Relaxed structures from a DFT study of interstitial H in a stack of amorphous HfO2 between TaN(001) electrodes with 4.8 more O per nm²

They can include metastable forms and reference structures, such as a clean host or a free molecule. Learned potentials proposed many of the starting structures, and made any amorphous part.

A periodic cell (HHf57N65O126Ta65), relaxed in r2SCAN:
314
Lattice="11.2093 0 0 0 11.2093 0 -0.2153 0.2225 28.7962" pbc="T T T"
Ta 10.799 0.141 0.039
Ta 3.653 1.144 0.052
N 5.862 1.368 0.083
Ta 7.913 1.934 0.08
Ta 1.118 2.78 0.1
N 3.335 3.232 0.146
Ta 5.562 3.647 0.074
Ta 9.79 4.299 0.112
N 5.116 5.773 0.126
Ta 7.242 6.287 0.08
Ta 2.021 9.775 0.089
N 4.181 10.19 0.141
N 8.4 10.837 0.104
N 0.643 4.908 0.17
N 9.363 6.597 0.248
N 2.381 7.663 0.244
N 6.865 8.375 0.208
N 11.081 9.23 0.185
N 2.897 5.442 1.488
N 0.276 7.07 2.047
N 8.983 8.767 2.023
Ta 1.673 0.536 2.082
Ta 10.254 2.421 2.082
Ta 7.646 3.944 2.05
N 4.603 8.014 2.09
N 6.262 10.447 2.051
N 3.76 1.288 2.167
N 8.156 1.751 2.246
N 10.619 0.15 2.335
Ta 5.94 1.43 2.34
N 1.192 2.779 2.323
Ta 3.231 3.497 2.273
N 5.437 3.626 2.303
Ta 0.912 5.033 2.303
N 7.105 6.083 2.272
Ta 2.484 7.345 2.349
Ta 6.828 8.325 2.344
N 2.043 9.536 2.303
Ta 4.104 10.264 2.312
Ta 8.383 10.755 2.292
N 9.838 4.556 2.394
Ta 4.859 5.777 2.369
Ta 9.278 6.706 2.387
Ta 11.116 9.182 2.41
N 1.598 0.569 4.325
Ta 3.687 0.935 4.309
N 7.696 4.095 4.345
Ta 0.241 7.191 4.338
Ta 4.678 7.849 4.343
Ta 6.297 10.601 4.345
Ta 7.853 1.852 4.368
N 10.057 2.289 4.35
Ta 2.843 5.369 4.439
Ta 7.141 6.318 4.4
Ta 8.859 8.759 4.387
N 8.534 10.961 4.447
Ta 1.067 2.728 4.452
N 3.358 3.161 4.455
Ta 5.558 3.632 4.523
N 0.645 5.03 4.489
Ta 1.843 9.563 4.506
N 5.697 1.485 4.618
N 9.332 6.557 4.602
N 2.475 7.512 4.581
N 10.883 9.361 4.648
N 4.107 9.994 4.582
Ta 10.727 0.325 4.654
Ta 9.843 4.361 4.676
N 5.022 5.727 4.688
N 6.733 8.483 4.663
H 1.681 3.664 5.806
N 8.198 1.895 6.527
Ta 1.483 0.78 6.643
N 3.727 1.024 6.606
Ta 10.312 2.41 6.637
Ta 7.537 3.956 6.616
N 7.211 6.189 6.629
N 0.306 6.904 6.622
N 4.455 7.916 6.6
N 8.82 8.839 6.644
N 6.208 10.514 6.551
Ta 8.311 10.974 6.634
Ta 3.07 3.06 6.744
N 5.282 3.596 6.693
N 1.94 9.82 6.655
Ta 5.989 1.507 6.783
Ta 0.7 4.751 6.827
N 2.853 5.355 6.753
Ta 9.401 6.799 6.785
Ta 2.321 7.619 6.794
Ta 11.062 9.1 6.849
N 10.539 0.139 6.896
N 9.718 4.558 6.91
Ta 6.58 8.331 6.867
Ta 4.102 10.085 6.901
Ta 5.002 5.768 6.971
N 1.036 2.705 7.534
Ta 7.921 2.002 8.736
N 8.344 10.839 8.74
N 1.583 0.52 8.833
N 9.972 2.296 8.774
N 3.342 3.117 8.79
N 7.636 4.094 8.801
Ta 6.243 10.385 8.825
Ta 3.726 0.88 8.878
Ta 5.374 3.726 8.904
Ta 7.131 6.165 8.884
N 9.245 6.751 8.88
Ta 0.247 7.196 8.909
N 2.459 7.397 8.947
Ta 2.049 9.633 8.92
N 5.811 1.47 8.984
N 0.636 4.941 9.001
Ta 2.824 5.243 9.012
Ta 4.58 7.829 8.958
N 6.897 8.343 9.047
N 10.933 9.234 9.03
Ta 10.365 11.17 9.108
N 4.138 9.92 9.179
N 4.955 5.772 9.278
Ta 9.803 4.499 9.374
Ta 0.691 2.421 9.563
Ta 8.804 8.752 9.71
O 11.057 0.873 10.701
O 7.907 2.198 10.747
O 6.205 10.559 10.816
O 3.993 0.817 10.945
O 5.17 3.546 10.881
O 7.149 5.894 10.873
O 9.359 10.277 10.921
O 10.674 3.429 10.98
O 2.711 4.972 10.951
O 0.662 7.151 11.008
O 2.2 9.64 10.982
O 9.747 5.521 11.051
O 4.662 7.854 11.074
O 1.807 2.3 11.188
Hf 6.04 1.357 11.333
O 8.449 8.088 11.461
Hf 5.26 5.897 11.574
Hf 4.247 9.93 11.623
Hf 0.654 5.241 11.924
Hf 3.403 3.104 12.235
Hf 0.83 0.872 12.483
Hf 8.887 2.624 12.49
Hf 8.604 6.268 12.529
Hf 1.319 8.488 12.494
O 0.18 10.172 12.697
Hf 9.323 9.574 12.816
O 7.52 1.147 12.864
O 5.166 2.324 13.004
O 7.888 4.307 12.952
O 4.328 4.873 13.07
O 6.481 6.604 13.096
O 5.264 10.903 13.075
O 1.836 4.061 13.229
O 10.308 7.859 13.186
O 1.59 6.556 13.34
O 3.181 9.127 13.277
O 2.574 1.329 13.384
O 10.569 1.848 13.355
O 10.495 5.325 13.472
O 7.701 8.93 14.13
Hf 5.991 1.038 14.283
O 9.396 10.81 14.426
Hf 2.977 5.204 14.568
O 8.57 2.643 14.683
O 4.252 6.953 14.67
O 8.45 6.242 14.8
Hf 6.29 7.548 14.831
O 1.178 8.581 14.809
Hf 11.072 6.743 14.85
Hf 7.449 4.309 14.988
O 0.669 0.398 15.139
O 3.308 3.198 15.161
Hf 3.265 8.541 15.348
Hf 2.529 1.195 15.393
Hf 9.978 1.388 15.414
O 4.455 0.687 15.608
O 5.176 9.212 15.69
O 7.065 0.163 15.771
O 6.118 3.03 15.847
O 1.635 6.215 15.855
O 10.03 8.341 15.877
Hf 8.334 9.771 15.922
O 6.312 5.879 16.089
O -0.071 2.826 16.233
Hf 0.381 9.8 16.184
O 2.529 10.286 16.486
O 10.521 5.72 16.703
O 7.377 8.082 16.665
O 8.391 4.327 16.85
O 3.744 5.13 16.772
O 9.893 10.835 16.826
Hf 8.607 6.467 16.908
Hf 4.329 3.212 16.954
Hf 5.491 10.757 17.06
O 2.678 1.981 17.261
O 3.519 7.655 17.261
O 8.981 1.824 17.462
Hf 10.391 3.875 17.646
O 5.435 1.582 17.847
Hf 2.118 6.205 17.857
Hf 5.255 6.393 17.863
O 0.858 8.842 17.905
O 7.232 10.195 17.926
Hf 7.243 2.761 18.073
O 0.798 0.451 18.153
O 1.246 4.322 18.383
O 5.738 4.258 18.384
O 9.447 7.569 18.398
Hf 10.049 0.442 18.737
O 7.337 6.292 18.655
Hf 2.307 10.267 18.732
O 4.458 10.605 18.813
Hf 1.699 2.286 18.986
O 10.874 2.43 19.145
O 5.625 8.079 19.115
Hf 7.662 8.524 19.087
O 3.654 3.075 19.24
O 3.749 5.909 19.178
O 8.534 3.716 19.336
O 0.998 6.768 19.528
O 9.373 9.848 19.451
Hf 10.878 8.381 19.607
Hf 4.717 1.316 19.832
O 6.806 1.639 19.801
O 2.68 0.791 19.981
O 0.735 10.067 20.124
O 2.934 8.975 20.163
O 9.185 1.165 20.429
Hf 4.537 4.493 20.396
O 10.322 5.016 20.372
Hf 8.227 5.433 20.407
O 8.482 7.405 20.761
Hf 4.847 9.073 20.792
Hf 10.032 2.936 20.992
O 7.053 9.473 20.961
Hf 1.102 5.404 21.079
O 6.356 4.926 21.229
Hf 7.506 0.361 21.289
O 1.008 3.202 21.265
O 5.325 11.275 21.355
O 4.891 2.729 21.512
O 3.096 5.021 21.666
O 10.88 8.415 21.748
O 4.812 7.412 21.834
Hf 1.698 9.506 21.883
O 8.574 4.138 22.113
O 1.902 7.242 22.146
Hf 8.608 8.59 22.423
O 3.602 9.918 22.414
O 8.944 10.604 22.435
O 0.853 11.23 22.614
O 7.226 1.683 22.709
O 10.387 1.933 22.675
Hf 6.338 3.51 22.843
O 0.151 5.366 22.807
Hf 3.727 6.435 23.149
O 9.347 6.857 23.176
Hf 4.468 0.299 23.304
Hf 1.067 2.332 23.292
Hf 0.268 7.38 23.543
Hf 9.46 4.862 23.825
Hf 10.399 11.049 23.756
O 2.83 1.343 23.887
O 4.834 4.736 23.868
O 7.373 8.374 24.044
O 6.264 10.848 23.998
O 1.444 9.044 24.059
O 10.001 9.012 24.236
O 5.295 2.142 24.34
O 2.142 3.777 24.34
O 4.532 7.939 24.533
O 7.594 3.416 24.563
O 10.799 3.53 24.637
O 2.13 6.605 24.611
O 9.081 0.973 24.817
O 8.012 5.747 24.868
O 0.512 1.105 24.986
Hf 7.143 1.333 25.041
O 3.819 10.42 25.021
O 10.643 6.239 25.114
Hf 6.037 9.315 25.304
Hf 3.952 3.445 25.371
Hf 8.84 7.563 25.384
Hf 2.83 8.413 25.506
Hf 0.99 4.895 25.671
Hf 2.3 0.391 25.751
Hf 10.111 2.236 26.284
Hf 7.44 4.492 26.393
O 7.855 9.056 26.508
O 6.329 11.226 26.526
O 2.882 4.754 26.565
O 3.42 1.723 26.664
O 7.882 2.251 26.793
O 5.444 3.868 26.753
O 9.472 4.334 26.794
O 1.957 9.868 26.806
O 0.702 3.185 26.882
O 10.36 0.336 26.97
O 7.191 6.501 26.954
O 1.06 6.594 27.049
O 10.025 8.042 27.039
O 3.569 7.265 27.054
O 5.129 9.135 27.108
Ta 2.642 5.893 28.23
Ta 8.714 8.997 28.344
Ta 6.048 10.628 28.366
N 1.402 0.924 28.563
N 7.442 4.344 28.628
Ta -0.028 7.338 28.563
N 9.904 2.404 28.654
Ta 4.416 8.126 28.688

A periodic cell (HHf57N65O126Ta65), relaxed in r2SCAN:
314
Lattice="11.2093 0 0 0 11.2093 0 -0.2153 0.2225 28.7962" pbc="T T T"
Ta 10.785 0.141 0.036
Ta 3.65 1.134 0.059
N 5.852 1.342 0.075
Ta 7.904 1.921 0.084
Ta 1.102 2.772 0.105
Ta 5.555 3.605 0.081
Ta 9.781 4.296 0.117
Ta 7.173 6.291 0.062
Ta 1.998 9.766 0.088
N 4.173 10.17 0.148
N 8.388 10.822 0.108
N 3.318 3.217 0.158
N 0.63 4.901 0.179
N 5.076 5.752 0.158
N 9.325 6.585 0.23
N 2.371 7.653 0.247
N 6.844 8.378 0.208
N 11.071 9.23 0.185
N 2.878 5.432 1.5
N 0.257 7.062 2.041
N 8.97 8.755 2.015
Ta 1.658 0.528 2.08
Ta 10.233 2.412 2.089
Ta 7.637 3.924 2.061
N 4.589 8.004 2.1
N 6.249 10.435 2.071
N 3.742 1.277 2.173
N 10.607 0.142 2.338
Ta 5.924 1.416 2.334
N 8.141 1.735 2.26
N 1.178 2.771 2.324
Ta 3.218 3.487 2.283
N 5.424 3.614 2.31
Ta 0.896 5.025 2.308
N 7.09 6.074 2.262
N 2.032 9.529 2.297
Ta 4.09 10.253 2.311
Ta 8.372 10.746 2.289
N 9.823 4.551 2.396
Ta 4.846 5.765 2.374
Ta 9.256 6.696 2.383
Ta 2.469 7.338 2.352
Ta 6.813 8.319 2.354
Ta 11.106 9.178 2.408
N 1.589 0.572 4.323
Ta 3.688 0.919 4.314
N 7.677 4.072 4.347
Ta 0.225 7.182 4.332
Ta 4.664 7.837 4.349
Ta 7.839 1.823 4.383
N 10.044 2.276 4.353
Ta 2.826 5.366 4.447
Ta 7.126 6.293 4.403
Ta 8.845 8.746 4.382
Ta 6.295 10.61 4.362
N 8.531 10.944 4.447
Ta 1.05 2.726 4.453
N 3.34 3.155 4.462
Ta 5.525 3.67 4.529
N 0.634 5.027 4.496
Ta 1.83 9.57 4.498
N 5.68 1.515 4.605
N 9.317 6.545 4.598
N 2.457 7.517 4.583
N 4.099 9.984 4.581
Ta 10.715 0.313 4.653
Ta 9.835 4.352 4.674
N 5 5.739 4.707
N 6.717 8.473 4.664
N 10.872 9.346 4.65
H 1.666 3.664 5.807
N 8.192 1.882 6.534
Ta 1.472 0.778 6.64
N 3.715 1.02 6.606
Ta 10.299 2.405 6.636
Ta 7.519 3.948 6.617
N 7.199 6.191 6.634
N 0.293 6.904 6.619
N 4.445 7.908 6.607
N 8.811 8.832 6.64
N 1.928 9.816 6.649
N 6.186 10.524 6.555
Ta 8.302 10.954 6.635
Ta 3.055 3.057 6.745
N 5.264 3.597 6.698
Ta 5.981 1.519 6.768
Ta 0.688 4.75 6.83
N 2.843 5.355 6.755
Ta 9.387 6.795 6.783
Ta 2.312 7.612 6.797
N 10.528 0.135 6.898
N 9.706 4.555 6.907
Ta 6.568 8.338 6.873
Ta 11.058 9.099 6.853
Ta 4.087 10.075 6.901
Ta 4.992 5.764 6.98
N 1.022 2.704 7.535
Ta 7.915 2.006 8.735
N 8.339 10.839 8.742
N 1.572 0.518 8.832
N 9.963 2.295 8.776
N 3.33 3.111 8.793
N 7.626 4.092 8.802
Ta 6.241 10.379 8.821
Ta 3.715 0.879 8.875
Ta 5.362 3.725 8.904
Ta 7.127 6.163 8.886
N 9.239 6.749 8.879
Ta 0.239 7.194 8.911
Ta 2.037 9.632 8.92
N 5.805 1.465 8.969
N 0.628 4.942 9.004
Ta 2.818 5.244 9.012
N 2.452 7.399 8.953
Ta 4.571 7.831 8.962
N 10.924 9.231 9.033
N 6.894 8.339 9.054
Ta 10.363 11.17 9.109
N 4.132 9.921 9.179
N 4.95 5.774 9.289
Ta 9.797 4.496 9.374
Ta 0.684 2.42 9.564
Ta 8.8 8.755 9.715
O 11.053 0.872 10.703
O 7.902 2.202 10.746
O 6.2 10.563 10.812
O 3.99 0.821 10.942
O 5.165 3.532 10.879
O 7.15 5.893 10.876
O 9.354 10.279 10.925
O 10.664 3.426 10.982
O 2.701 4.966 10.953
O 9.748 5.522 11.05
O 0.659 7.153 11.009
O 2.196 9.642 10.982
O 4.661 7.86 11.08
O 1.801 2.302 11.191
Hf 6.037 1.361 11.331
O 8.449 8.089 11.466
Hf 5.264 5.908 11.576
Hf 4.244 9.937 11.619
Hf 0.656 5.241 11.92
Hf 3.404 3.106 12.232
Hf 0.829 0.877 12.486
Hf 8.888 2.625 12.489
Hf 8.608 6.269 12.528
Hf 1.316 8.489 12.492
O 0.181 10.177 12.699
Hf 9.325 9.579 12.82
O 7.524 1.145 12.861
O 5.169 2.327 13.007
O 7.89 4.309 12.954
O 4.329 4.877 13.064
O 6.487 6.609 13.098
O 5.264 10.906 13.072
O 1.837 4.062 13.232
O 10.312 7.863 13.185
O 1.594 6.559 13.337
O 3.179 9.136 13.275
O 2.578 1.331 13.382
O 10.57 1.857 13.358
O 10.498 5.328 13.471
O 7.704 8.939 14.132
Hf 5.996 1.037 14.278
O 9.405 10.815 14.432
Hf 2.979 5.208 14.562
O 8.57 2.645 14.684
O 4.256 6.961 14.666
O 8.461 6.246 14.8
Hf 11.074 6.745 14.848
Hf 6.294 7.557 14.829
O 1.182 8.581 14.807
Hf 7.455 4.316 14.989
O 0.673 0.411 15.137
O 3.316 3.203 15.16
Hf 3.27 8.552 15.339
Hf 2.536 1.2 15.391
Hf 9.983 1.4 15.42
O 4.463 0.694 15.607
O 5.18 9.221 15.687
O 7.071 0.17 15.771
O 6.127 3.038 15.855
O 1.636 6.211 15.851
O 10.033 8.348 15.872
Hf 8.341 9.779 15.925
O 6.318 5.886 16.085
O -0.073 2.839 16.246
Hf 0.383 9.809 16.174
O 2.533 10.297 16.477
O 10.527 5.731 16.714
O 7.378 8.089 16.663
O 3.751 5.138 16.77
O 9.9 10.841 16.832
O 8.398 4.335 16.851
Hf 8.612 6.476 16.905
Hf 4.333 3.219 16.953
Hf 5.498 10.765 17.058
O 2.684 1.989 17.258
O 3.521 7.663 17.256
O 8.984 1.827 17.467
Hf 10.391 3.889 17.662
O 5.44 1.589 17.846
Hf 2.126 6.212 17.848
Hf 5.261 6.401 17.859
O 0.863 8.857 17.896
O 7.241 10.203 17.925
O 0.806 0.465 18.148
Hf 7.247 2.765 18.066
O 1.259 4.332 18.399
O 5.743 4.268 18.385
O 9.45 7.591 18.387
Hf 10.058 0.449 18.743
O 7.346 6.299 18.652
Hf 2.314 10.279 18.723
O 4.465 10.613 18.81
Hf 1.704 2.293 18.984
O 5.632 8.086 19.11
Hf 7.668 8.534 19.081
O 10.879 2.437 19.151
O 3.662 3.081 19.236
O 3.756 5.919 19.175
O 8.535 3.717 19.337
O 1.005 6.78 19.515
O 9.377 9.858 19.463
Hf 10.89 8.392 19.592
Hf 4.721 1.323 19.831
O 6.81 1.646 19.797
O 2.688 0.797 19.979
O 0.74 10.084 20.114
O 2.941 8.987 20.158
O 10.333 5.016 20.34
O 9.189 1.181 20.432
Hf 4.55 4.499 20.386
Hf 8.236 5.436 20.401
O 8.495 7.408 20.752
Hf 4.856 9.079 20.791
Hf 10.039 2.947 20.997
O 7.062 9.482 20.955
Hf 1.117 5.404 21.056
O 6.368 4.932 21.228
Hf 7.505 0.376 21.287
O 1.017 3.203 21.264
O 5.332 11.287 21.357
O 4.9 2.738 21.507
O 3.11 5.017 21.661
O 10.9 8.424 21.732
O 4.824 7.418 21.829
Hf 1.711 9.521 21.873
O 8.598 4.164 22.12
O 1.922 7.231 22.122
Hf 8.64 8.612 22.389
O 3.617 9.924 22.407
O 8.952 10.626 22.418
O 0.886 11.244 22.612
O 7.241 1.699 22.713
O 10.405 1.93 22.676
Hf 6.341 3.52 22.84
O 0.155 5.367 22.777
Hf 3.742 6.43 23.143
O 9.372 6.883 23.176
Hf 4.469 0.3 23.312
Hf 1.09 2.36 23.293
Hf 0.314 7.375 23.512
Hf 10.405 11.112 23.722
Hf 9.462 4.895 23.846
O 2.845 1.375 23.9
O 4.844 4.74 23.869
O 7.42 8.415 24.017
O 1.491 9.029 24.034
O 6.263 10.856 24.007
O 10.055 9.056 24.208
O 5.308 2.15 24.337
O 2.15 3.799 24.34
O 4.563 7.948 24.53
O 7.595 3.476 24.559
O 10.799 3.554 24.636
O 2.164 6.606 24.605
O 9.082 1.006 24.812
O 0.517 1.127 24.979
Hf 7.144 1.35 25.044
O 8.094 5.821 24.972
O 3.805 10.431 25.015
O 10.697 6.264 25.096
Hf 8.94 7.65 25.335
Hf 6.067 9.299 25.3
Hf 3.955 3.435 25.377
Hf 2.859 8.425 25.5
Hf 1.005 4.905 25.683
Hf 2.29 0.395 25.758
Hf 10.106 2.254 26.288
Hf 7.423 4.512 26.413
O 7.853 8.998 26.514
O 6.362 11.213 26.52
O 2.894 4.75 26.576
O 3.419 1.719 26.667
O 7.871 2.26 26.792
O 5.437 3.831 26.763
O 9.465 4.338 26.81
O 1.953 9.864 26.801
O 0.7 3.191 26.885
O 10.358 0.351 26.965
O 6.919 6.441 26.977
O 10.048 8.047 27.04
O 1.069 6.579 27.059
O 3.575 7.267 27.06
O 5.116 9.15 27.094
Ta 2.652 5.888 28.242
Ta 8.724 8.959 28.364
Ta 6.047 10.627 28.355
N 1.397 0.919 28.562
N 7.427 4.344 28.644
Ta -0.024 7.32 28.576
N 9.889 2.404 28.658
Ta 4.408 8.137 28.685

A periodic cell (HHf57N65O126Ta65), relaxed in r2SCAN:
314
Lattice="11.2093 0 0 0 11.2093 0 -0.2153 0.2225 28.7962" pbc="T T T"
Ta 10.749 0.127 0.024
Ta 3.622 1.118 0.05
N 5.812 1.321 0.061
Ta 7.877 1.901 0.091
Ta 1.025 2.755 0.123
Ta 5.506 3.596 0.107
Ta 9.731 4.266 0.133
Ta 7.092 6.252 0.053
Ta 1.944 9.747 0.082
N 4.124 10.146 0.124
N 8.342 10.786 0.099
N 3.256 3.193 0.189
N 0.585 4.873 0.226
N 5.008 5.709 0.168
N 9.244 6.589 0.249
N 6.82 8.346 0.199
N 11.006 9.213 0.176
N 2.312 7.612 0.252
N 2.819 5.409 1.544
N 0.192 7.034 2.03
N 6.196 10.384 2.017
Ta 1.592 0.504 2.092
N 3.694 1.225 2.135
Ta 10.242 2.354 2.078
Ta 7.537 3.908 2.086
N 4.546 7.963 2.087
N 8.938 8.767 2.118
N 10.563 0.115 2.346
Ta 5.888 1.338 2.322
N 8.102 1.755 2.277
Ta 3.155 3.456 2.31
N 5.357 3.556 2.347
N 7.029 6.062 2.265
N 2.034 9.503 2.263
Ta 4.081 10.201 2.271
Ta 8.284 10.79 2.265
N 1.125 2.751 2.404
N 9.751 4.477 2.41
Ta 0.833 4.999 2.37
Ta 4.798 5.726 2.405
Ta 9.197 6.648 2.385
Ta 2.418 7.332 2.359
Ta 6.764 8.285 2.352
Ta 11.113 9.167 2.365
Ta 3.694 0.836 4.245
N 1.557 0.562 4.322
N 10.083 2.233 4.307
Ta 0.316 7.138 4.309
Ta 4.586 7.858 4.332
Ta 7.886 1.798 4.436
N 3.167 2.904 4.399
N 7.479 4.015 4.359
Ta 7.269 6.301 4.425
Ta 8.774 8.629 4.419
Ta 6.326 10.621 4.351
N 8.538 10.86 4.402
Ta 5.225 3.707 4.542
Ta 2.793 5.369 4.527
Ta 1.863 9.591 4.458
Ta 10.65 0.174 4.65
N 5.699 1.563 4.58
N 0.634 4.948 4.577
N 5.136 5.87 4.647
N 9.484 6.532 4.557
N 6.63 8.446 4.643
N 10.879 9.206 4.563
N 4.132 9.96 4.565
Ta 1.042 2.721 4.653
Ta 9.711 4.383 4.658
N 2.46 7.503 4.675
H 3.963 4.42 5.572
N 3.543 0.978 6.481
N 6.295 10.595 6.535
Ta 1.411 0.681 6.636
N 7.923 1.805 6.603
Ta 10.134 2.445 6.621
Ta 7.787 4.024 6.592
N 4.463 7.942 6.619
N 8.825 8.769 6.646
N 2.003 9.779 6.618
Ta 8.473 10.822 6.596
Ta 3.334 3.11 6.711
N 5.632 3.654 6.72
Ta 0.658 4.771 6.72
N 7.168 6.212 6.657
Ta 9.323 6.769 6.713
N 0.254 7.088 6.652
Ta 11.022 9.342 6.741
Ta 5.662 1.483 6.786
N 2.718 5.456 6.849
Ta 2.33 7.636 6.915
Ta 6.574 8.408 6.878
Ta 4.18 10.137 6.869
N 10.48 0.292 6.955
N 1.129 2.761 6.999
N 9.812 4.628 7.031
Ta 5.001 5.801 6.997
Ta 8.062 2.137 8.748
N 10.137 2.372 8.744
N 8.391 10.859 8.719
N 1.602 0.561 8.759
Ta 3.808 0.976 8.824
N 3.161 3.102 8.833
N 7.649 4.141 8.793
N 9.296 6.808 8.845
Ta 6.316 10.373 8.802
Ta 5.292 3.682 8.91
N 0.679 5.078 8.871
Ta 7.174 6.179 8.897
Ta 1.995 9.58 8.907
N 5.983 1.485 8.97
Ta 2.855 5.272 9.023
Ta 0.397 7.275 8.972
Ta 4.628 7.863 8.958
N 10.909 9.236 8.979
N 2.55 7.4 9.079
N 6.884 8.317 9.078
N 4.132 9.984 9.103
Ta 10.378 11.185 9.12
Ta 9.898 4.514 9.342
N 4.988 5.761 9.302
Ta 0.914 2.451 9.457
Ta 8.804 8.742 9.698
O 11.109 0.96 10.646
O 7.991 2.234 10.757
O 10.981 3.532 10.842
O 6.236 10.56 10.801
O 4.067 0.845 10.921
O 5.183 3.497 10.879
O 7.191 5.898 10.887
O 9.421 10.288 10.91
O 2.664 4.947 10.952
O 0.684 7.166 11.021
O 2.213 9.657 10.976
O 1.901 2.24 11.143
O 9.766 5.472 11.059
O 4.709 7.896 11.089
Hf 6.074 1.359 11.298
O 8.498 8.092 11.463
Hf 5.3 5.953 11.57
Hf 4.26 9.955 11.58
Hf 0.69 5.24 11.935
Hf 3.442 3.1 12.241
Hf 0.841 0.913 12.444
Hf 8.635 6.264 12.53
Hf 1.35 8.516 12.511
Hf 8.852 2.598 12.567
O 0.214 10.214 12.696
Hf 9.359 9.595 12.811
O 7.537 1.109 12.853
O 5.212 2.325 13.012
O 7.894 4.315 12.986
O 4.343 4.899 13.035
O 6.518 6.634 13.093
O 5.271 10.88 13.064
O 1.857 4.055 13.233
O 10.354 7.89 13.19
O 10.585 1.892 13.344
O 3.198 9.153 13.272
O 2.586 1.337 13.371
O 1.632 6.578 13.352
O 10.517 5.344 13.486
O 7.728 8.956 14.123
Hf 5.99 0.998 14.265
O 9.43 10.831 14.43
Hf 3.001 5.224 14.554
O 8.55 2.622 14.705
O 4.277 6.973 14.663
O 8.474 6.26 14.804
Hf 6.315 7.574 14.826
O 1.202 8.602 14.814
Hf -0.112 6.761 14.855
Hf 7.456 4.33 15.015
O 3.351 3.211 15.145
O 0.68 0.438 15.169
Hf 3.29 8.565 15.336
Hf 2.551 1.211 15.381
Hf 9.998 1.412 15.451
O 4.472 0.694 15.606
O 5.197 9.234 15.685
O 7.08 0.175 15.773
O 6.146 3.056 15.904
O 1.65 6.21 15.852
O 10.051 8.359 15.874
Hf 8.357 9.79 15.917
O 6.326 5.896 16.081
Hf 0.4 9.826 16.184
O -0.087 2.869 16.265
O 2.548 10.306 16.482
O 10.546 5.753 16.735
O 7.39 8.103 16.655
O 3.759 5.148 16.766
O 9.907 10.847 16.838
O 8.416 4.349 16.855
Hf 8.63 6.495 16.904
Hf 4.336 3.231 16.96
Hf 5.508 10.771 17.069
O 2.672 2.011 17.242
O 3.529 7.671 17.252
O 8.98 1.82 17.473
Hf 10.393 3.917 17.696
O 5.431 1.588 17.85
Hf 2.13 6.226 17.851
Hf 5.266 6.407 17.858
O 0.875 8.857 17.899
O 7.247 10.21 17.932
O 0.808 0.463 18.148
Hf 7.245 2.763 18.06
O 1.267 4.342 18.42
O 5.744 4.278 18.396
O 9.455 7.614 18.386
O 7.356 6.308 18.645
Hf 2.32 10.28 18.729
Hf 10.06 0.45 18.753
O 4.47 10.609 18.817
Hf 1.705 2.294 18.977
O 5.635 8.086 19.109
Hf 7.671 8.54 19.085
O 10.881 2.436 19.155
O 3.661 3.083 19.23
O 3.758 5.927 19.173
O 8.533 3.718 19.331
O 1.005 6.785 19.518
O 9.378 9.864 19.478
Hf 10.896 8.397 19.596
Hf 4.721 1.325 19.836
O 6.809 1.643 19.795
O 2.688 0.801 19.974
O 0.742 10.09 20.119
O 2.939 8.983 20.159
O 10.333 5.011 20.315
O 9.186 1.185 20.436
Hf 4.55 4.502 20.382
Hf 8.231 5.434 20.399
O 8.495 7.404 20.751
Hf 4.854 9.072 20.793
Hf 10.037 2.946 21.003
Hf 1.115 5.397 21.05
O 7.059 9.479 20.958
O 6.366 4.931 21.232
Hf 7.5 0.376 21.289
O 1.011 3.196 21.27
O 5.328 11.285 21.36
O 4.893 2.738 21.502
O 3.106 5.01 21.655
O 10.901 8.419 21.733
O 4.818 7.409 21.828
Hf 1.708 9.517 21.881
O 8.601 4.165 22.115
O 1.921 7.219 22.122
Hf 8.638 8.61 22.387
O 3.615 9.914 22.407
O 8.945 10.624 22.42
O 0.877 11.235 22.62
O 7.229 1.697 22.714
O 10.398 1.923 22.68
Hf 6.325 3.517 22.844
O 0.142 5.359 22.765
Hf 3.734 6.422 23.145
O 9.365 6.881 23.178
Hf 4.464 0.29 23.315
Hf 1.084 2.348 23.292
Hf 0.316 7.362 23.511
Hf 10.393 11.112 23.729
O 2.833 1.356 23.894
O 4.832 4.73 23.872
Hf 9.445 4.892 23.853
O 7.419 8.415 24.013
O 1.497 9.014 24.034
O 6.256 10.843 24.003
O 10.059 9.055 24.209
O 5.294 2.14 24.338
O 2.137 3.783 24.34
O 4.559 7.93 24.529
O 7.58 3.479 24.555
O 10.774 3.551 24.644
O 2.156 6.595 24.613
O 9.063 1.005 24.811
O 0.504 1.123 24.985
Hf 7.124 1.336 25.046
O 8.088 5.825 24.993
O 3.801 10.418 25.015
O 10.693 6.255 25.089
Hf 8.949 7.647 25.326
Hf 6.056 9.284 25.298
Hf 3.939 3.424 25.389
Hf 2.862 8.409 25.511
Hf 2.274 0.374 25.748
Hf 0.988 4.884 25.683
Hf 10.077 2.248 26.298
Hf 7.389 4.499 26.413
O 7.839 8.964 26.518
O 6.343 11.182 26.511
O 2.87 4.717 26.593
O 3.389 1.708 26.665
O 7.83 2.252 26.789
O 5.408 3.811 26.774
O 9.424 4.339 26.83
O 1.924 9.848 26.791
O 0.656 3.193 26.897
O 10.324 0.331 26.955
O 6.824 6.406 26.976
O 1.027 6.507 27.081
O 3.522 7.235 27.075
O 10.023 7.993 27.055
O 5.084 9.116 27.082
Ta 2.605 5.839 28.273
Ta 6.005 10.595 28.348
Ta 8.687 8.92 28.361
N 1.361 0.912 28.566
N 9.831 2.384 28.631
N 7.382 4.32 28.649
Ta -0.043 7.279 28.597
Ta 4.383 8.099 28.688
